Relaxed surfaces of InNMnNi2 (P-3m1)

Miller indices refer to the conventional cell with roughly a = 5.5 Å, c = 6.8 Å. A slab's termination, or an adsorbate's site, needn't be the most stable one. Unless it was free, the lattice is the bulk crystal's, which may come from another functional.

A (10-11) slab (6 In, 6 Mn, 6 N and 12 Ni atoms, net moment 0.1 μB), relaxed in RPBE with the first 15 atoms held:
30
Lattice="5.5772 0 0 2.7886 8.4257 0 0 0 20.3433" pbc="T T F"
In 5.577 0.129 5.695
In 2.789 2.705 5.666
In 5.577 5.634 5.664
Mn 2.789 5.673 5.998
Ni 5.577 2.836 6.055
Ni 5.577 8.38 6.071
N 2.789 0.018 7.923
Ni 1.424 1.408 7.928
Ni 4.154 1.408 7.928
N 5.577 2.812 7.934
N 2.789 5.644 7.947
Ni 4.177 7.087 7.917
Ni 6.977 7.087 7.917
Mn 4.185 4.228 7.973
Mn 6.969 4.228 7.973
Ni 2.789 0.037 9.874
In 2.789 2.772 9.936
Mn 5.577 2.863 9.931
Ni 2.789 5.568 9.921
In 5.577 5.739 9.945
In 2.789 8.384 9.862
Ni 1.406 4.243 11.755
Ni 4.171 4.243 11.755
Ni 4.132 7.019 11.783
Ni 7.022 7.019 11.783
Mn 1.391 1.361 11.931
Mn 4.187 1.361 11.931
N 5.577 2.832 11.909
N 2.789 5.614 11.857
N 5.577 8.378 11.928

A (10-11) slab (6 In, 6 Mn, 6 N and 12 Ni atoms, net moment 0.1 μB), relaxed in RPBE with the first 15 atoms held:
30
Lattice="5.5772 0 0 2.7886 8.4257 0 0 0 20.3433" pbc="T T F"
Mn 1.394 1.376 5.916
Mn 4.184 1.376 5.916
N 5.577 2.842 5.94
N 5.577 8.388 5.922
N 2.789 5.625 5.982
Ni 4.174 4.255 6.086
Ni 6.98 4.255 6.086
Ni 4.139 7.025 6.06
Ni 7.015 7.025 6.06
In 2.789 2.797 7.909
Mn 5.577 2.865 7.924
Ni 2.789 5.603 7.913
In 5.577 5.73 7.905
Ni 2.789 0.001 7.973
In 2.789 8.406 7.969
N 2.789 0.012 9.902
Ni 1.422 1.403 9.893
Ni 4.155 1.403 9.893
N 5.577 2.828 9.897
Mn 4.184 4.244 9.9
Mn 6.97 4.244 9.9
N 2.789 5.668 9.933
Ni 4.192 7.073 9.921
Ni 6.962 7.073 9.921
Ni 5.577 2.825 11.777
Ni 5.577 8.396 11.758
Mn 2.789 5.69 11.878
In 5.577 0.137 12.144
In 2.789 2.702 12.171
In 5.577 5.64 12.207

A (10-11) slab with O added as an adsorbate (6 In, 6 Mn, 6 N, 12 Ni and 1 O atoms, net moment 0.1 μB), relaxed in RPBE with the first 15 atoms held:
31
Lattice="5.5772 0 0 2.7886 8.4257 0 0 0 20.3433" pbc="T T F"
In 5.577 0.129 5.695
In 2.789 2.705 5.666
In 5.577 5.634 5.664
Mn 2.789 5.673 5.998
Ni 5.577 2.836 6.055
Ni 5.577 8.38 6.071
N 2.789 0.018 7.923
Ni 1.424 1.408 7.928
Ni 4.154 1.408 7.928
N 5.577 2.812 7.934
N 2.789 5.644 7.947
Ni 4.177 7.087 7.917
Ni 6.977 7.087 7.917
Mn 4.185 4.228 7.973
Mn 6.969 4.228 7.973
Ni 2.789 0.066 9.924
Mn 5.577 2.851 9.931
Ni 2.788 5.559 9.912
In 5.577 5.731 9.924
In 2.788 8.394 9.857
In 2.788 2.734 9.958
Ni 1.445 4.215 11.74
Ni 4.131 4.216 11.741
Ni 4.165 6.985 11.748
Ni 6.989 6.984 11.747
N 5.577 2.916 11.849
N 2.788 5.607 11.845
N 5.577 8.388 11.934
Mn 1.32 1.295 12.125
Mn 4.255 1.295 12.125
O 5.576 0.661 13.241

A (10-11) slab with O added as an adsorbate (6 In, 6 Mn, 6 N, 12 Ni and 1 O atoms), relaxed in RPBE with the first 15 atoms held:
31
Lattice="5.5772 0 0 2.7886 8.4257 0 0 0 20.3433" pbc="T T F"
Mn 1.394 1.376 5.916
Mn 4.184 1.376 5.916
N 5.577 2.842 5.94
N 5.577 8.388 5.922
N 2.789 5.625 5.982
Ni 4.174 4.255 6.086
Ni 6.98 4.255 6.086
Ni 4.139 7.025 6.06
Ni 7.015 7.025 6.06
In 2.789 2.797 7.909
Mn 5.577 2.865 7.924
Ni 2.789 5.603 7.913
In 5.577 5.73 7.905
Ni 2.789 0.001 7.973
In 2.789 8.406 7.969
Ni 1.411 1.416 9.838
N 2.772 0.009 9.895
Ni 4.145 1.398 9.855
N 5.574 2.829 9.884
Mn 4.193 4.254 9.906
Mn 6.98 4.25 9.914
N 2.791 5.662 9.937
Ni 4.193 7.062 9.947
Ni 6.948 7.072 10.003
Ni 2.702 0.098 11.733
Ni 5.517 2.764 11.75
Mn 2.709 5.673 11.924
In 5.524 0.134 12.124
In 2.747 2.73 12.161
In 5.445 5.618 12.366
O 7.292 5.792 13.409

A (10-11) slab with CO added as an adsorbate (1 C, 6 In, 6 Mn, 6 N, 12 Ni and 1 O atoms, net moment 1.6 μB), relaxed in RPBE with the first 15 atoms held:
32
Lattice="5.5772 0 0 2.7886 8.4257 0 0 0 20.3433" pbc="T T F"
Mn 1.394 1.376 5.916
Mn 4.184 1.376 5.916
N 5.577 2.842 5.94
N 5.577 8.388 5.922
N 2.789 5.625 5.982
Ni 4.174 4.255 6.086
Ni 6.98 4.255 6.086
Ni 4.139 7.025 6.06
Ni 7.015 7.025 6.06
In 2.789 2.797 7.909
Mn 5.577 2.865 7.924
Ni 2.789 5.603 7.913
In 5.577 5.73 7.905
Ni 2.789 0.001 7.973
In 2.789 8.406 7.969
Ni 1.421 1.394 9.839
Ni 4.154 1.395 9.839
N 2.788 0.004 9.896
N 5.577 2.806 9.886
Mn 4.179 4.236 9.916
Mn 6.973 4.238 9.917
N 2.788 5.648 9.934
Ni 4.187 7.059 9.971
Ni 6.968 7.061 9.969
Ni 2.787 0.129 11.736
Ni 5.576 2.66 11.745
Mn 2.787 5.562 11.882
In 5.577 0.013 12.106
In 5.576 5.614 12.107
In 2.787 2.766 12.188
C 2.784 5.668 13.734
O 2.783 5.734 14.904
